Relaxed surfaces of Ca2OBr2 (P21/c)

Miller indices refer to the conventional cell with roughly a = 9.8 Å, b = 7.0 Å, c = 7.2 Å, beta = 94.5°. A slab's termination, or an adsorbate's site, needn't be the most stable one. Unless it was free, the lattice is the bulk crystal's, which may come from another functional.

A (100) slab (16 Br, 16 Ca and 8 O atoms), relaxed in r2SCAN:
40
Lattice="7.0061 0 0 0 7.3503 0 0 0 32.3842" pbc="T T F"
Br 4.527 2.011 7.538
Br 5.982 5.686 7.538
Ca 6.917 0.795 8.544
Ca 3.593 4.471 8.544
Br 1.026 3.325 9.506
Br 2.477 7 9.506
O 6.23 0.382 10.494
O 4.279 4.058 10.494
Ca 4.416 1.772 10.798
Ca 6.093 5.447 10.798
Ca 0.944 0.559 12.001
Ca 2.559 4.234 12.001
O 2.742 1.962 12.347
O 0.761 5.637 12.347
Br 6.046 2.661 13.241
Br 4.463 6.336 13.241
Ca 3.533 1.535 14.296
Ca 6.976 5.21 14.296
Br 1.076 0.334 15.284
Br 2.427 4.01 15.284
Br 4.579 1.334 17.1
Br 5.93 5.009 17.1
Ca 0.03 0.133 18.088
Ca 3.473 3.809 18.088
Br 0.96 2.683 19.143
Br 2.543 6.358 19.143
O 4.264 3.381 20.037
O 6.245 7.057 20.037
Ca 4.447 1.109 20.383
Ca 6.063 4.784 20.383
Ca 2.59 3.571 21.586
Ca 0.913 7.246 21.586
O 2.727 1.286 21.89
O 0.776 4.961 21.89
Br 5.98 2.019 22.878
Br 4.529 5.694 22.878
Ca 3.414 0.873 23.841
Ca 0.09 4.548 23.841
Br 2.479 3.333 24.846
Br 1.024 7.008 24.846

A (011) slab (24 Br, 24 Ca and 12 O atoms), relaxed in r2SCAN:
60
Lattice="9.612 0 0 0.5116 10.1415 0 0 0 29.1456" pbc="T T F"
Br 1.867 8.382 7.184
Br 7.686 2.69 7.734
Br 5.898 9.874 7.79
Ca 9.1 10.056 8.157
Ca 2.605 0.429 8.646
Ca 2.637 5.841 8.573
O 0.779 5.044 8.662
Br 3.602 3.11 9.045
Br 5.706 6.303 9.141
O 0.607 0.802 9.358
Ca 0.272 3.147 9.637
Ca 8.875 6.25 9.592
O 8.657 8.576 9.713
Ca 6.398 3.649 10.19
Ca 6.611 8.844 10.352
O 8.313 4.405 10.779
Ca 0.561 9.554 11.142
Br 3.908 9.705 11.225
Br 1.745 6.764 11.281
Br 7.246 1.168 11.535
Br 1.451 2.819 12.484
Br 5.265 4.473 12.831
Br 7.504 7.472 12.809
Ca 8.585 4.565 13.016
O 0.777 9.719 13.409
Ca 2.504 5.276 13.686
Ca 2.235 0.326 13.805
O 0.506 5.602 14.407
Br 5.051 0.944 14.513
Ca 8.318 0.882 14.456
Br 3.538 7.813 14.633
O 8.083 3.155 14.739
Ca 9.883 7.876 14.69
Ca 6.354 8.431 15.341
Ca 6.085 3.481 15.459
O 8.323 9.18 15.736
Ca 9.616 4.192 16.129
Br 1.084 1.285 16.337
Br 3.324 4.284 16.315
Br 7.138 5.938 16.662
Br 1.343 7.589 17.611
Br 6.844 1.994 17.865
Br 5.192 9.194 17.921
Ca 8.54 9.345 18.004
O 0.276 4.353 18.366
Ca 2.489 10.055 18.793
Ca 2.191 5.108 18.956
O 9.544 0.182 19.433
Ca 8.317 5.61 19.509
Ca 9.326 2.507 19.554
O 7.981 7.956 19.788
Br 2.883 2.454 20.004
Br 4.987 5.647 20.101
O 7.81 3.713 20.484
Ca 5.984 8.328 20.5
Ca 5.951 2.916 20.573
Ca 9.612 8.842 20.989
Br 0.903 6.067 21.412
Br 3.202 9.025 21.355
Br 6.722 0.375 21.961
